Relaxed surfaces of CaCO3 (R-3c)

Miller indices refer to the conventional cell with roughly a = 5.0 Å, c = 17.1 Å. A slab's termination, or an adsorbate's site, needn't be the most stable one. Unless it was free, the lattice is the bulk crystal's, which may come from another functional.

A (10-17) slab (20 C, 20 Ca and 60 O atoms), relaxed in r2SCAN with the first 34 atoms held:
100
Lattice="10.0059 0 0 -2.5015 11.5845 0 0 0 25.628" pbc="T T F"
C 2.501 1.951 11.227
O 3.788 1.951 11.227
C 7.504 1.951 11.227
O 8.791 1.951 11.227
O 0.643 8.662 11.741
O 5.646 8.662 11.741
Ca 0 0 11.756
Ca 5.003 0 11.756
O 1.858 2.923 11.771
O 6.861 2.923 11.771
O -1.286 9.634 12.285
C 0 9.634 12.285
O 3.717 9.634 12.285
C 5.003 9.634 12.285
O -0.643 4.76 12.799
O 4.36 4.76 12.799
Ca 2.501 7.683 12.814
Ca 7.504 7.683 12.814
O 0.643 10.606 12.829
O 5.646 10.606 12.829
C 0 5.732 13.343
O 1.286 5.732 13.343
C 5.003 5.732 13.343
O 6.289 5.732 13.343
O 0.643 0.858 13.857
O 5.646 0.858 13.857
Ca 2.501 3.781 13.872
Ca 7.504 3.781 13.872
O -0.643 6.704 13.887
O 4.36 6.704 13.887
C 0 1.83 14.401
O 3.717 1.83 14.401
C 5.003 1.83 14.401
O 8.72 1.83 14.401
O 1.139 1.343 7.573
O 3.785 1.143 7.666
O 6.002 0.962 7.779
C 4.96 1.605 8.002
Ca 2.676 3.098 7.976
O 8.983 1.581 8.126
C 0.149 2.003 8.095
O 4.943 2.795 8.543
O 6.415 9.179 8.464
O 0.482 3.174 8.597
O -1.342 9.237 8.621
Ca -0.171 11.301 8.713
Ca 5.147 11.451 8.73
O 1.705 8.641 8.767
C 7.494 9.698 8.894
C 2.401 9.594 9.241
O 3.695 9.565 9.211
O 3.169 4.834 9.523
O 7.42 10.794 9.589
O 8.507 5.411 9.675
Ca -0.092 7.594 9.72
Ca 5.1 7.767 9.726
O 1.81 10.626 9.766
O 6.278 5.688 9.862
C 7.491 6.078 10.031
O 1.296 5.808 10.245
C 2.576 5.783 10.168
Ca 5.067 3.848 10.597
O 7.683 7.254 10.561
O 1.86 0.992 10.655
O 6.874 0.958 10.71
Ca -0.057 3.901 10.665
O 3.275 6.699 10.739
O 5.633 2.823 14.918
O 6.731 8.666 14.889
O 0.641 2.789 14.973
Ca 0.057 11.464 14.963
Ca 4.939 11.517 15.031
O 2.323 8.112 15.067
O -1.296 9.557 15.383
C 7.43 9.582 15.46
C 2.515 9.287 15.597
O 3.728 9.677 15.766
O 8.196 4.739 15.862
Ca 4.906 7.598 15.902
Ca 0.092 7.772 15.908
O 2.586 4.571 16.039
O 1.499 9.954 15.953
O 6.837 10.532 16.105
O 6.311 5.8 16.417
C 7.605 5.771 16.387
C 2.512 5.667 16.734
Ca 4.859 3.915 16.898
Ca 0.171 4.064 16.915
O 8.3 6.724 16.861
O 2.02 0.607 17.031
O 1.342 6.129 17.007
O 7.564 0.986 17.085
O 3.591 6.186 17.164
C 2.353 1.778 17.533
O 3.524 2.2 17.502
C 7.548 2.176 17.626
Ca 9.832 0.683 17.652
O 6.506 2.819 17.849
O 8.722 2.638 17.962
O 1.363 2.439 18.055
